Relaxed surfaces of Bi2Ir2O7 (Fd-3m)

Miller indices refer to the conventional cell with roughly a = 10.3 Å. A slab's termination, or an adsorbate's site, needn't be the most stable one. Unless it was free, the lattice is the bulk crystal's, which may come from another functional.

A (331) slab (20 Bi, 20 Ir and 70 O atoms), relaxed in PBEsol with the first 44 atoms held:
110
Lattice="7.2859 0 0 3.6429 15.8792 0 0 0 27.0807" pbc="T T F"
Bi 0 0 11.387
Bi 3.643 0 11.387
O 3.319 6.612 11.367
O 7.61 6.612 11.367
Ir 1.821 7.94 11.387
Bi 5.464 7.94 11.387
O 3.319 9.268 11.407
O 7.61 9.268 11.407
O 9.107 14.626 11.682
O 5.464 14.179 11.788
O 3.967 4.104 11.958
O 6.962 4.104 11.958
O 9.107 11.672 12.379
Bi 1.821 2.925 12.569
Ir 5.464 2.925 12.569
Ir 3.643 10.865 12.569
Ir 7.286 10.865 12.569
O 5.464 10.058 12.759
O 3.967 1.746 13.18
O 6.962 1.746 13.18
O 1.821 7.55 13.35
O 5.464 7.104 13.455
O 3.967 12.462 13.731
O 6.962 12.462 13.731
Bi 3.643 5.85 13.751
Bi 7.286 5.85 13.751
Ir 5.464 13.79 13.751
Bi 9.107 13.79 13.751
O 3.967 15.118 13.771
O 6.962 15.118 13.771
O 1.821 4.597 14.046
O 5.464 4.15 14.151
O 3.319 9.955 14.322
O 7.61 9.955 14.322
O 1.821 1.643 14.742
Ir 3.643 0.836 14.933
Ir 7.286 0.836 14.933
Bi 5.464 8.775 14.933
Ir 9.107 8.775 14.933
O 5.464 0.029 15.123
O 3.319 7.596 15.544
O 7.61 7.596 15.544
O 5.464 13.4 15.714
O 9.107 12.954 15.819
O 3.331 8.319 7.434
O 7.598 8.319 7.434
Bi 5.464 6.958 7.881
Ir 1.821 7.272 8.079
O 3.279 6.037 8.553
O 7.65 6.037 8.553
O 9.107 11.289 8.593
O 5.464 11.661 8.735
Bi 1.821 2.247 8.972
Bi 3.654 10.112 8.979
Bi 7.275 10.112 8.979
O 4.007 3.432 9.122
O 6.922 3.432 9.122
O 3.966 0.908 9.234
O 6.963 0.908 9.234
O 5.464 8.588 9.22
Ir 5.464 2.129 9.296
O 9.107 8.472 9.531
O 3.973 14.054 9.742
O 6.955 14.054 9.742
O 5.464 5.847 9.957
Bi 9.107 12.94 10.117
Ir 3.638 5.027 10.198
Ir 7.29 5.027 10.198
Ir 5.464 12.935 10.245
O 1.821 4.175 10.341
O 3.957 11.745 10.845
O 6.972 11.745 10.845
O 1.821 1.375 10.9
O 5.464 1.645 11.124
O 3.963 2.409 16.134
O 6.966 2.409 16.134
Ir 5.464 3.735 16.107
O 3.961 5.038 16.103
O 6.968 5.038 16.103
Bi 3.654 11.658 16.06
Bi 7.275 11.658 16.06
Bi 1.821 3.778 16.259
O 9.107 9.941 16.582
O 0.284 0.025 16.685
O 3.359 0.025 16.685
O 5.464 10.173 16.781
O 5.464 7.415 17.098
Ir 3.596 6.649 17.204
Ir 7.333 6.649 17.204
Ir 5.464 14.867 17.347
O 1.821 5.883 17.386
Bi 9.107 14.779 17.426
O 5.464 3.341 18.01
O 3.997 13.938 18.2
O 6.931 13.938 18.2
O 1.821 3.117 18.279
O 3.324 8.067 18.43
O 7.605 8.067 18.43
Bi 3.663 1.794 18.464
Bi 7.266 1.794 18.464
Ir 9.107 9.293 18.643
O 1.821 0.343 18.714
Bi 5.464 9.239 18.695
O 9.107 12.757 18.792
O 5.464 0.436 18.861
Ir 3.644 12.216 18.888
Ir 7.285 12.216 18.888
O 5.464 11.675 19.109
O 3.256 10.407 19.244
O 7.673 10.407 19.244

A (111) slab (8 Bi, 8 Ir and 28 O atoms), relaxed in PBEsol with the first 18 atoms held:
44
Lattice="7.2859 0 0 -3.6429 6.3098 0 0 0 24.8706" pbc="T T F"
O 0.324 2.29 10.734
O 3.319 2.29 10.734
O 1.821 4.884 10.734
Ir 1.821 1.052 11.213
Bi 5.464 1.052 11.213
Ir 0 4.207 11.213
Ir 3.643 4.207 11.213
O -1.821 3.529 11.692
O -3.319 6.123 11.692
O -0.324 6.123 11.692
O 1.821 1.426 13.179
O 0.324 4.019 13.179
O 3.319 4.019 13.179
O 5.464 1.052 13.444
Bi 0 0 14.187
Bi 3.643 0 14.187
Bi -1.821 3.155 14.187
Ir 1.821 3.155 14.187
O 1.821 3.155 7.387
O -1.821 3.549 7.367
O -3.302 6.113 7.367
O -0.341 6.113 7.367
Bi 0.032 2.122 8.198
Bi 3.611 2.122 8.198
Bi 1.821 5.221 8.198
Ir -1.821 5.258 8.275
O 5.464 1.052 9.028
O 1.821 0.701 9.277
O -0.304 4.382 9.277
O 3.946 4.382 9.277
O 0.291 2.271 15.114
O 3.352 2.271 15.114
O 1.821 4.922 15.114
O -1.821 5.258 15.211
O 3.929 0.165 16.655
O 7 0.165 16.655
O 5.464 2.825 16.655
Ir 0.06 2.138 17.038
Ir 3.583 2.138 17.038
Ir 1.821 5.188 17.038
Bi -1.821 5.258 17.332
O 1.821 1.468 17.526
O 0.361 3.998 17.526
O 3.282 3.998 17.526

A (100) slab (8 Bi, 8 Ir and 28 O atoms), relaxed in PBEsol:
44
Lattice="7.2859 0 0 0 7.2859 0 0 0 24.7638" pbc="T T F"
O 5.435 0 7.109
Bi 0.323 3.643 7.491
Ir 3.942 0 8.003
O 5.62 3.643 8.245
O 2.843 1.437 8.275
O 2.843 5.849 8.275
O 0.217 1.701 8.617
O 0.217 5.585 8.617
O 1.798 3.643 9.1
Bi 5.58 1.901 9.704
Bi 5.58 5.385 9.704
Ir 1.761 1.833 9.878
Ir 1.761 5.452 9.878
O 1.772 0 10.653
O 5.692 0 11.03
O 3.305 2.117 11.079
O 3.305 5.169 11.079
O 0.354 2.149 11.201
O 0.354 5.137 11.201
O 5.49 3.643 11.538
Bi 3.692 0 12.29
Ir 3.642 3.643 12.324
Ir 7.285 3.643 12.44
Bi 0.049 0 12.474
O 1.847 3.643 13.226
O 3.997 2.149 13.563
O 3.997 5.137 13.563
O 2.049 0 13.734
O 6.947 2.117 13.685
O 6.947 5.169 13.685
O 5.415 0 14.11
Ir 5.404 1.833 14.886
Ir 5.404 5.452 14.886
Bi 1.937 1.901 15.059
Bi 1.937 5.385 15.059
O 5.441 3.643 15.663
O 3.86 1.701 16.146
O 3.86 5.585 16.146
O 6.486 1.437 16.489
O 1.977 3.643 16.519
O 6.486 5.849 16.489
Ir 0.299 0 16.761
Bi 3.966 3.643 17.273
O 1.792 0 17.655

A (331) slab (20 Bi, 20 Ir and 70 O atoms), relaxed in PBEsol with the first 42 atoms held:
110
Lattice="7.2859 0 0 3.6429 15.8792 0 0 0 26.1092" pbc="T T F"
O 5.464 5.822 10.986
Ir 3.643 5.014 11.176
Ir 7.286 5.014 11.176
Ir 5.464 12.954 11.176
Bi 9.107 12.954 11.176
O 1.821 4.207 11.367
O 3.967 11.775 11.788
O 6.962 11.775 11.788
O 5.464 1.7 11.958
O 1.821 1.254 12.063
O 3.319 6.612 12.338
O 7.61 6.612 12.338
Bi 0 0 12.358
Bi 3.643 0 12.358
Ir 1.821 7.94 12.358
Bi 5.464 7.94 12.358
O 3.319 9.268 12.379
O 7.61 9.268 12.379
O 9.107 14.626 12.654
O 5.464 14.179 12.759
O 3.967 4.104 12.929
O 6.962 4.104 12.929
O 9.107 11.672 13.35
Bi 1.821 2.925 13.54
Ir 5.464 2.925 13.54
Ir 3.643 10.865 13.54
Ir 7.286 10.865 13.54
O 5.464 10.058 13.731
O 3.967 1.746 14.151
O 6.962 1.746 14.151
O 1.821 7.55 14.322
O 5.464 7.104 14.427
Bi 3.643 5.85 14.722
Bi 7.286 5.85 14.722
O 3.967 12.462 14.702
O 6.962 12.462 14.702
Ir 5.464 13.79 14.722
Bi 9.107 13.79 14.722
O 3.967 15.118 14.742
O 6.962 15.118 14.742
O 1.821 4.597 15.018
O 5.464 4.15 15.123
O 5.464 5.509 7.237
O 1.821 5.769 7.375
Bi 9.107 12.365 7.527
Bi 3.652 4.198 7.696
Bi 7.277 4.198 7.696
O 3.965 10.97 7.719
O 6.964 10.97 7.719
O 4.009 13.526 7.719
O 6.919 13.526 7.719
Ir 5.464 12.225 7.841
O 1.821 2.852 7.865
O 5.464 2.605 8.097
O 3.295 8.17 8.28
O 7.634 8.17 8.28
Bi 5.464 7.026 8.742
O 5.464 15.799 8.724
Ir 1.821 7.027 8.835
O 9.107 14.231 8.921
Ir 3.702 15.024 8.9
Ir 7.227 15.024 8.9
O 3.342 5.835 9.406
O 7.587 5.835 9.406
O 9.107 11.474 9.428
Bi 3.601 9.93 9.67
Bi 7.328 9.93 9.67
O 5.464 11.705 9.669
Bi 1.821 2.06 9.837
O 3.971 0.791 9.985
O 6.958 0.791 9.985
Ir 5.464 2.123 9.982
O 3.961 3.44 9.998
O 6.968 3.44 9.998
O 5.464 8.895 10.231
O 9.107 8.21 10.419
O 3.937 14.141 10.617
O 6.991 14.141 10.617
O 3.352 9.992 15.233
O 7.577 9.992 15.233
O 1.821 1.621 15.652
Ir 3.63 0.823 15.871
Ir 7.299 0.823 15.871
Bi 5.464 8.941 16.025
Ir 9.107 9.033 15.955
O 5.464 0.039 16.159
O 5.464 13.335 16.596
O 3.901 2.47 16.816
O 7.028 2.47 16.816
O 3.298 8.151 16.855
O 7.631 8.151 16.855
O 9.107 13.231 16.926
Bi 1.821 3.501 17.146
Ir 5.464 3.594 17.208
Bi 3.661 11.79 17.182
Bi 7.268 11.79 17.182
O 9.107 10.382 17.364
O 5.464 6.976 17.478
O 5.464 10.515 17.539
O 3.997 15.748 17.549
O 6.932 15.748 17.549
Ir 3.648 6.424 17.551
Ir 7.281 6.424 17.551
O 1.821 5.881 17.7
O 4.053 4.623 17.934
O 6.876 4.623 17.934
Ir 5.464 14.55 18.049
Bi 9.107 14.868 18.256
O 3.938 13.472 18.698
O 6.991 13.472 18.698

A (211) slab (20 Bi, 20 Ir and 70 O atoms), relaxed in PBEsol with the first 40 atoms held:
110
Lattice="7.2859 0 0 0 17.8467 0 0 0 24.9763" pbc="T T F"
O 3.967 8.445 10.572
O 6.962 8.445 10.572
O 3.967 12.906 10.572
O 6.962 12.906 10.572
O 1.821 1.008 11.062
O 1.821 14.393 11.062
O 5.464 0.744 11.437
Ir 1.821 2.974 11.437
Bi 5.464 2.974 11.437
O 5.464 5.205 11.437
Bi 1.821 11.898 11.437
Ir 5.464 11.898 11.437
O 1.821 4.94 11.811
O 1.821 9.402 11.811
O 3.967 10.889 12.301
O 6.962 10.889 12.301
O 3.967 15.351 12.301
O 6.962 15.351 12.301
Bi 0 0 12.488
Bi 3.643 0 12.488
Ir 0 8.923 12.488
Ir 3.643 8.923 12.488
O 0.324 2.496 12.675
O 3.319 2.496 12.675
O 0.324 6.957 12.675
O 3.319 6.957 12.675
O 5.464 8.445 13.165
O 5.464 12.906 13.165
Ir 1.821 5.949 13.54
Bi 5.464 5.949 13.54
O 1.821 12.641 13.54
Bi 1.821 14.872 13.54
Ir 5.464 14.872 13.54
O 1.821 17.103 13.54
O 5.464 3.453 13.914
O 5.464 16.838 13.914
O 0.324 4.94 14.404
O 3.319 4.94 14.404
O 0.324 9.402 14.404
O 3.319 9.402 14.404
O 5.464 12.843 7.058
O 4.084 4.506 7.568
O 6.845 4.506 7.568
Bi 5.464 14.889 7.561
O 1.821 3.042 7.677
O 1.821 16.819 7.87
Ir 5.464 5.647 8.012
O 3.938 9.654 8.234
O 6.991 9.654 8.234
Bi 3.696 11.975 8.222
Bi 7.233 11.975 8.222
Ir 0.092 2.877 8.391
Ir 3.551 2.877 8.391
O 5.464 7.41 8.447
O 0.075 14.323 8.505
O 3.568 14.323 8.505
O 0.295 1.007 8.854
O 3.348 1.007 8.854
O 5.464 2.494 9.051
Bi 5.464 0.058 9.281
O 1.821 6.739 9.252
Bi 1.821 8.976 9.306
Ir 5.464 9.117 9.301
O 1.821 11.308 9.339
Ir 1.821 17.752 9.368
O 5.464 11.064 9.657
O 5.464 15.403 9.824
O 0.304 16.804 10.233
O 3.339 16.804 10.233
O 0.318 3.493 10.251
O 3.325 3.493 10.251
Bi 0.071 6.046 10.395
Bi 3.571 6.046 10.395
Ir 3.651 14.842 10.423
Ir 7.278 14.842 10.423
Ir 0.017 2.995 14.548
Ir 3.626 2.995 14.548
O 3.939 1.004 14.748
O 6.99 1.004 14.748
O 3.934 14.399 14.684
O 6.995 14.399 14.684
Bi 0.059 11.826 14.828
Bi 3.584 11.826 14.828
O 1.821 2.419 15.08
O 1.821 6.878 15.311
O 5.464 6.717 15.592
Ir 1.821 8.895 15.608
Bi 5.464 8.853 15.601
Ir 5.464 0.015 15.671
Bi 1.821 0.189 15.657
O 1.821 15.402 15.828
O 1.821 10.846 15.914
O 5.464 11.169 16.159
O 3.92 16.923 16.445
O 7.009 16.923 16.445
O 3.883 3.493 16.466
O 7.045 3.493 16.466
Ir 3.696 15.038 16.468
Ir 7.233 15.038 16.468
O 0.289 8.369 16.759
O 3.354 8.369 16.759
O 0.071 13.071 16.821
O 3.572 13.071 16.821
Bi 0.16 6.127 16.874
Bi 3.483 6.127 16.874
Ir 5.464 2.739 16.978
O 5.464 14.752 17.253
O 5.464 0.999 17.415
Bi 5.464 12.556 17.788
O 1.821 5.909 18.104

A (210) slab (20 Bi, 20 Ir and 70 O atoms), relaxed in PBEsol with the first 43 atoms held:
110
Lattice="10.3038 0 0 -5.1519 11.52 0 0 0 26.3509" pbc="T T F"
O 1.288 4.774 11.057
O -4.323 10.944 11.262
O -1.288 10.944 11.262
O 1.747 10.944 11.262
O 6.44 5.594 11.467
O 3.864 4.979 11.672
Ir 2.576 3.456 11.838
Bi 7.728 3.456 11.838
Bi 0 9.216 11.838
Ir 5.152 9.216 11.838
O 1.288 1.933 12.004
O 9.016 1.318 12.209
O -1.747 7.488 12.414
O 1.288 7.488 12.414
O 4.323 7.488 12.414
O 3.864 2.138 12.619
O 6.44 1.523 12.824
Bi 2.576 0 12.99
Ir 7.728 0 12.99
Bi 0 5.76 12.99
Ir 5.152 5.76 12.99
O 3.864 9.997 13.156
O -3.864 9.382 13.361
O -1.288 4.032 13.566
O 1.747 4.032 13.566
O 5.981 4.032 13.566
O 1.288 10.202 13.771
O -1.288 9.587 13.976
Bi 0 2.304 14.142
Ir 5.152 2.304 14.142
Ir -2.576 8.064 14.142
Bi 2.576 8.064 14.142
O 6.44 6.541 14.308
O 3.864 5.926 14.513
O 1.288 0.576 14.718
O 4.323 0.576 14.718
O 8.557 0.576 14.718
O -1.288 6.746 14.923
O 1.288 6.131 15.128
Ir 2.576 4.608 15.294
Bi 7.728 4.608 15.294
Ir 0 10.368 15.294
Bi 5.152 10.368 15.294
Bi 4.727 11.378 7.347
O -4.004 10.087 7.547
O -1.176 9.194 7.634
O 3.434 9.787 7.847
O -1.359 4.46 8.142
Bi 8.122 2.565 8.3
O 1.254 3.788 8.33
Bi 5.204 8.09 8.495
Ir -0.104 8.125 8.6
O 3.618 0.85 8.768
Ir 2.283 2.354 8.807
O 1.21 11.492 8.828
O 3.858 6.383 8.863
O 6.733 6.389 9.037
O 1.089 0.883 9.054
O 0.719 6.41 9.062
Bi -2.516 10.424 9.167
O 8.966 0.356 9.389
Ir -0.015 4.65 9.545
Bi 5.269 4.837 9.567
Ir 2.548 10.331 9.563
O 6.661 2.904 9.784
O 1.358 8.778 9.779
O -0.815 2.846 10.066
O 3.439 2.994 10.132
O -1.317 8.253 10.057
O 3.939 9.032 10.269
Bi 5.23 1.027 10.372
O 6.385 8.428 10.489
Bi 2.562 6.813 10.563
Ir -0.016 1.104 10.705
Ir -2.607 6.929 10.696
O -1.315 5.413 10.861
O 3.858 3.077 15.442
O 6.379 2.431 15.776
O -3.484 8.603 15.764
O 0.881 8.686 15.895
O 3.694 8.742 16.048
O 1.262 3.359 16.161
O 8.991 2.694 16.28
Ir 7.767 1.119 16.437
Ir 0.001 6.988 16.393
O 1.46 11.052 16.435
Bi 2.844 1.264 16.568
Bi 5.156 6.906 16.733
O -1.368 10.487 16.707
O -0.894 5.32 16.933
O 3.434 5.073 17.023
O 3.943 11.337 17.177
O 6.606 5.231 17.279
Ir -2.586 9.114 17.366
O -4.084 10.333 17.379
Ir -0.14 3.641 17.679
O -1.251 7.775 17.686
Bi 2.4 9.278 17.656
Bi 5.611 2.998 18.025
O 1.179 7.254 17.958
Ir 0.408 0.399 18.131
O 4.079 1.63 18.196
O 7.15 1.602 18.169
O 6.544 7.778 18.205
Ir 2.36 5.863 18.321
O 3.669 7.327 18.322
O 0.372 2.08 18.634
O 1.2 4.5 18.739
Bi -2.297 5.994 18.74
O -1.595 3.906 18.862
